Relaxed surfaces of ClCdS3HgZnH (P3m1)

Miller indices refer to the conventional cell with roughly a = 4.0 Å, c = 12.3 Å. A slab's termination, or an adsorbate's site, needn't be the most stable one. Unless it was free, the lattice is the bulk crystal's, which may come from another functional.

A (11-20) slab (6 Cd, 6 Cl, 6 H, 6 Hg, 18 S and 6 Zn atoms), relaxed in r2SCAN+rVV10 with the first 16 atoms held:
48
Lattice="6.8883 0 0 0 11.9918 0 0 0 24.3225" pbc="T T F"
Cd 2.296 1.575 11.167
S 4.592 2.658 11.167
Hg 4.592 5.072 11.167
S 0 6.186 11.167
Zn 0 8.443 11.167
S 2.296 9.088 11.167
H 2.296 10.434 11.167
Cl 0 11.854 11.167
Cd 5.74 1.575 13.155
S 1.148 2.658 13.155
Hg 1.148 5.072 13.155
S 3.444 6.186 13.155
Zn 3.444 8.443 13.155
S 5.74 9.088 13.155
H 5.74 10.434 13.155
Cl 3.444 11.854 13.155
S 4.483 2.449 6.813
S 6.831 6.013 6.757
S 2.216 9.099 7.218
Cl 0.321 0.07 7.283
Hg 4.733 4.752 7.433
Cd 2.312 1.626 7.619
Zn 0.257 8.009 7.602
H 1.766 10.326 7.588
Hg 1.059 5.298 8.927
Cd 5.656 1.624 9.022
H 5.975 10.354 9.015
S 3.467 6.193 9.1
Zn 3.384 8.483 9.104
S 5.742 9.03 9.167
S 1 2.858 9.324
Cl 3.524 11.846 9.294
S 4.444 2.858 14.998
Cl 0.08 11.846 15.028
S 0.023 6.193 15.222
Zn 6.829 8.483 15.219
S 2.298 9.03 15.155
Cd 2.212 1.624 15.301
H 2.531 10.354 15.307
Hg 4.503 5.298 15.396
Cd 5.757 1.626 16.703
Zn 3.701 8.009 16.72
H 5.211 10.326 16.734
Hg 1.289 4.752 16.889
Cl 3.765 0.07 17.04
S 5.66 9.099 17.104
S 1.039 2.449 17.51
S 3.387 6.013 17.566

A (01-14) slab (5 Cd, 5 Cl, 5 H, 5 Hg, 15 S and 5 Zn atoms), relaxed in r2SCAN+rVV10 with the first 15 atoms held:
40
Lattice="3.977 0 0 0 18.2647 0 0 0 25.5851" pbc="T T F"
S 1.988 0.879 11.548
Cd 0 17.567 11.611
H 1.988 12.912 11.713
S 1.988 6.659 11.902
Hg 0 5.062 11.989
Cl 1.988 15.577 12.149
Zn 0 10.739 12.461
S 1.988 12.028 12.728
S 0 3.477 13.809
Cd 1.988 1.9 13.873
H 0 15.51 13.974
Hg 1.988 7.66 14.25
S 0 9.257 14.163
Cl 0 18.175 14.41
Zn 1.988 13.337 14.722
S 1.988 1.517 7.106
H 1.988 9.261 7.378
Cl 1.988 10.568 7.416
Hg 0 0.191 7.752
S 1.988 7.084 8.119
Zn 0 5.968 8.53
S 0 16.479 9.178
H 0 10.361 9.43
Hg 1.988 2.363 9.482
S 0 4.026 9.637
Cd 1.988 14.925 9.571
Cl 0 13.135 9.769
Zn 1.988 8.125 10.165
S 0 9.482 10.459
S 0 14.669 15.015
Cd 0 4.412 16.119
S 1.988 6.059 16.207
Zn 0 16.705 16.277
Hg 0 10.656 16.606
S 1.988 12.174 16.615
Cl 1.988 2.553 16.681
H 1.988 0.091 17.33
S 1.988 17.006 17.441
Cd 1.988 7.952 17.801
S 0 9.093 18.587

A (01-14) slab (10 Cd, 10 Cl, 10 H, 10 Hg, 30 S and 10 Zn atoms), relaxed in r2SCAN+rVV10 with the first 30 atoms held:
80
Lattice="3.977 0 0 0 36.5295 0 0 0 25.7498" pbc="T T F"
S 0 8.673 11.713
S 0 26.938 11.713
Cd 1.988 7.096 11.776
Cd 1.988 25.36 11.776
H 0 2.441 11.877
H 0 20.706 11.877
S 0 14.453 12.067
S 0 32.717 12.067
Hg 1.988 12.855 12.153
Hg 1.988 31.12 12.153
Cl 0 5.106 12.314
Cl 0 23.37 12.314
Zn 1.988 0.268 12.626
Zn 1.988 18.533 12.626
S 0 1.557 12.893
S 0 19.822 12.893
Cd 0 9.693 14.037
S 1.988 11.271 13.974
Cd 0 27.958 14.037
S 1.988 29.535 13.974
H 1.988 5.039 14.139
H 1.988 23.304 14.139
S 1.988 17.051 14.328
S 1.988 35.315 14.328
Hg 0 15.453 14.415
Hg 0 33.718 14.415
Cl 1.988 7.703 14.575
Cl 1.988 25.968 14.575
Zn 0 2.866 14.887
Zn 0 21.13 14.887
S 0 3.491 6.678
S 0 9.357 7.282
S 0 27.579 7.266
Cl 0 36.381 7.283
Cd 1.988 2.312 7.373
H 0 17.08 7.601
Cl 0 18.394 7.617
H 0 35.049 7.555
Hg 1.988 8.015 7.886
Hg 1.988 26.25 7.909
S 0 14.938 8.257
S 0 33.153 8.274
Zn 1.988 13.792 8.666
Zn 1.988 32.025 8.68
Cd 0 4.61 8.978
S 1.988 24.278 9.341
S 1.988 6.059 9.367
H 1.988 18.184 9.633
Hg 0 28.417 9.643
Hg 0 10.159 9.688
Cd 0 22.72 9.726
H 1.988 36.45 9.657
S 1.988 11.865 9.771
S 1.988 30.092 9.786
Cl 1.988 2.423 9.935
Cl 1.988 20.946 9.965
Zn 0 15.89 10.333
Zn 0 34.181 10.35
S 1.988 17.288 10.646
S 1.988 35.504 10.624
S 1.988 4.195 15.186
S 1.988 22.467 15.187
Hg 1.988 18.679 16.136
Cd 1.988 12.516 16.155
Cd 1.988 30.477 16.284
Zn 1.988 6.28 16.44
Zn 1.988 24.535 16.444
S 0 32.097 16.367
S 0 14.106 16.458
Cl 0 10.377 16.705
S 0 1.679 16.782
Cl 0 28.566 16.818
Hg 1.988 0.204 16.862
S 0 19.982 16.867
H 0 7.954 17.414
H 0 26.159 17.507
S 0 6.605 17.593
S 0 24.806 17.611
Cd 0 33.992 17.97
S 1.988 35.1 18.784

A (11-20) slab (9 Cd, 9 Cl, 9 H, 9 Hg, 27 S and 9 Zn atoms), relaxed in r2SCAN+rVV10 with the first 24 atoms held:
72
Lattice="6.8883 0 0 0 11.9918 0 0 0 30.288" pbc="T T F"
Cd 5.74 1.575 13.155
S 1.148 2.658 13.155
Hg 1.148 5.072 13.155
S 3.444 6.186 13.155
Zn 3.444 8.443 13.155
S 5.74 9.088 13.155
H 5.74 10.434 13.155
Cl 3.444 11.854 13.155
Cd 2.296 1.575 15.144
S 4.592 2.658 15.144
Hg 4.592 5.072 15.144
S 0 6.186 15.144
Zn 0 8.443 15.144
S 2.296 9.088 15.144
H 2.296 10.434 15.144
Cl 0 11.854 15.144
Cd 5.74 1.575 17.132
S 1.148 2.658 17.132
Hg 1.148 5.072 17.132
S 3.444 6.186 17.132
Zn 3.444 8.443 17.132
S 5.74 9.088 17.132
H 5.74 10.434 17.132
Cl 3.444 11.854 17.132
S 4.457 2.447 6.727
S 6.817 6.018 6.711
S 2.226 9.057 7.228
Cl 0.329 0.032 7.26
Hg 4.735 4.737 7.402
Cd 2.326 1.597 7.618
Zn 0.252 7.991 7.617
H 1.81 10.29 7.61
Hg 1.105 5.245 8.818
Cd 5.666 1.613 8.889
H 5.952 10.332 9.029
S 3.489 6.135 9.105
Zn 3.411 8.416 9.091
S 5.754 9.004 9.199
Cl 3.565 11.81 9.245
S 0.998 2.83 9.305
S 4.589 2.586 11.055
S 0.031 6.157 11.078
Cd 2.265 1.528 11.19
Hg 4.623 5.005 11.213
Zn 0.013 8.403 11.209
S 2.313 9.026 11.162
H 2.276 10.377 11.152
Cl 0.108 11.851 11.182
Cd 2.265 1.528 19.098
Hg 4.623 5.005 19.075
Zn 0.013 8.403 19.079
S 2.313 9.026 19.126
H 2.276 10.377 19.136
Cl 0.108 11.851 19.106
S 4.589 2.586 19.233
S 0.031 6.157 19.21
S 0.998 2.83 20.983
Cl 3.565 11.81 21.043
S 5.754 9.004 21.089
S 3.489 6.135 21.183
Zn 3.411 8.416 21.197
H 5.952 10.332 21.259
Cd 5.666 1.613 21.399
Hg 1.105 5.245 21.47
Cd 2.326 1.597 22.67
Zn 0.252 7.991 22.671
H 1.81 10.29 22.678
Hg 4.735 4.737 22.886
Cl 0.329 0.032 23.028
S 2.226 9.057 23.06
S 4.457 2.447 23.561
S 6.817 6.018 23.577
